Relaxed structures: V(110) on TiC(001) (rock salt structure)

The metal film is strained to fit the substrate, and the learned potential PET-MAD placed it. DFT then relaxed the substrate's upper half and the film's two nearest planes, with the rest of the film rigid.

The interface (16 C, 16 Ti and 24 V atoms), relaxed in r2SCAN+rVV10:
56
Lattice="3.0553 3.0553 0 -6.1106 6.1106 0 0 0 26.0398" pbc="T T F"
C -1.527 4.582 5.5
C 1.528 4.582 5.5
C -4.583 7.637 5.5
C -1.527 7.637 5.5
Ti 0 0 5.599
Ti -3.055 3.055 5.599
Ti 0 3.055 5.599
Ti -3.055 6.11 5.599
C 0 0 7.687
Ti -1.528 1.528 7.687
Ti 1.528 1.528 7.687
C -3.055 3.055 7.687
C 0 3.055 7.687
Ti -4.583 4.583 7.687
Ti -1.528 4.583 7.687
C -3.055 6.111 7.687
C 1.527 1.526 9.841
Ti -3.05 3.06 9.779
Ti 0.001 3.056 9.807
Ti 3.052 3.052 9.78
C -1.525 4.585 9.841
Ti -3.054 6.111 9.808
C -1.527 1.528 9.851
C -4.582 4.583 9.851
Ti -1.526 1.527 11.919
Ti 1.502 1.503 11.883
Ti -4.581 4.583 11.919
Ti -1.5 4.611 11.884
C 0.002 3.056 12.255
C -3.054 6.111 12.255
C -2.972 3.136 12.406
C -3.133 9.086 12.401
V -1.236 2.931 14.121
V 1.248 3.173 14.123
V -3.174 4.863 14.122
V -2.931 7.346 14.121
V -0.61 5.486 14.229
V -5.488 6.72 14.229
V -0.284 1.779 16.277
V -2.252 3.847 16.282
V 0.296 4.318 16.278
V -4.32 5.813 16.278
V -1.78 6.394 16.276
V -3.848 8.362 16.282
V -1.266 2.793 18.338
V 1.28 3.302 18.338
V -3.303 4.83 18.338
V -0.757 5.339 18.338
V -5.34 6.867 18.338
V -2.794 7.376 18.338
V -0.248 1.775 20.443
V -2.285 3.812 20.443
V 0.261 4.321 20.443
V -4.322 5.848 20.443
V -1.775 6.358 20.443
V -3.812 8.395 20.443

The strained film alone (24 V atoms), relaxed in r2SCAN+rVV10:
24
Lattice="3.0553 3.0553 0 -6.1106 6.1106 0 0 0 26.0398" pbc="T T F"
V -1.211 2.835 14.245
V 1.225 3.267 14.249
V -3.267 4.887 14.244
V -5.415 6.795 14.248
V -2.834 7.324 14.249
V -0.683 5.417 14.253
V -0.263 1.759 16.234
V -2.247 3.849 16.237
V 0.275 4.336 16.235
V -4.338 5.833 16.233
V -1.762 6.372 16.235
V -3.85 8.357 16.237
V -1.266 2.793 18.338
V 1.28 3.302 18.338
V -3.303 4.83 18.338
V -0.757 5.339 18.338
V -5.34 6.867 18.338
V -2.794 7.376 18.338
V -0.248 1.775 20.443
V -2.285 3.812 20.443
V 0.261 4.321 20.443
V -4.322 5.848 20.443
V -1.775 6.358 20.443
V -3.812 8.395 20.443

The substrate's slab alone (16 C and 16 Ti atoms), relaxed in r2SCAN+rVV10:
32
Lattice="3.0553 3.0553 0 -6.1106 6.1106 0 0 0 26.0398" pbc="T T F"
C -1.527 4.582 5.5
C 1.528 4.582 5.5
C -4.583 7.637 5.5
C -1.527 7.637 5.5
Ti 0 0 5.599
Ti -3.055 3.055 5.599
Ti 0 3.055 5.599
Ti -3.055 6.11 5.599
C 0 0 7.687
Ti -1.528 1.528 7.687
Ti 1.528 1.528 7.687
C -3.055 3.055 7.687
C 0 3.055 7.687
Ti -4.583 4.583 7.687
Ti -1.528 4.583 7.687
C -3.055 6.111 7.687
Ti 0 0 9.824
C -1.528 1.528 9.84
C 1.528 1.528 9.84
Ti -3.055 3.055 9.824
Ti 0 3.055 9.824
C -4.583 4.583 9.84
C -1.528 4.583 9.84
Ti -3.055 6.111 9.824
Ti -1.528 1.528 11.923
Ti 1.528 1.528 11.923
Ti -4.583 4.583 11.923
Ti -1.528 4.583 11.923
C 0 0.001 12.027
C -3.056 3.056 12.027
C 0 3.056 12.027
C -3.056 6.111 12.027

The strained film alone (24 V atoms), relaxed in r2SCAN+rVV10:
24
Lattice="3.0553 3.0553 0 -6.1106 6.1106 0 0 0 26.0398" pbc="T T F"
V -1.395 2.438 14.338
V 1.151 2.947 14.338
V -3.432 4.475 14.338
V -0.886 4.984 14.338
V -5.469 6.512 14.338
V -2.923 7.021 14.338
V -0.378 1.42 16.323
V -2.415 3.457 16.323
V 0.131 3.966 16.323
V -4.452 5.494 16.323
V -1.906 6.003 16.323
V -3.942 8.04 16.323
V -1.397 2.439 18.418
V 1.15 2.948 18.418
V -3.434 4.476 18.418
V -0.887 4.985 18.418
V -5.47 6.513 18.418
V -2.924 7.022 18.418
V -0.378 1.421 20.522
V -2.415 3.458 20.522
V 0.131 3.967 20.522
V -4.452 5.494 20.522
V -1.906 6.004 20.522
V -3.943 8.041 20.522
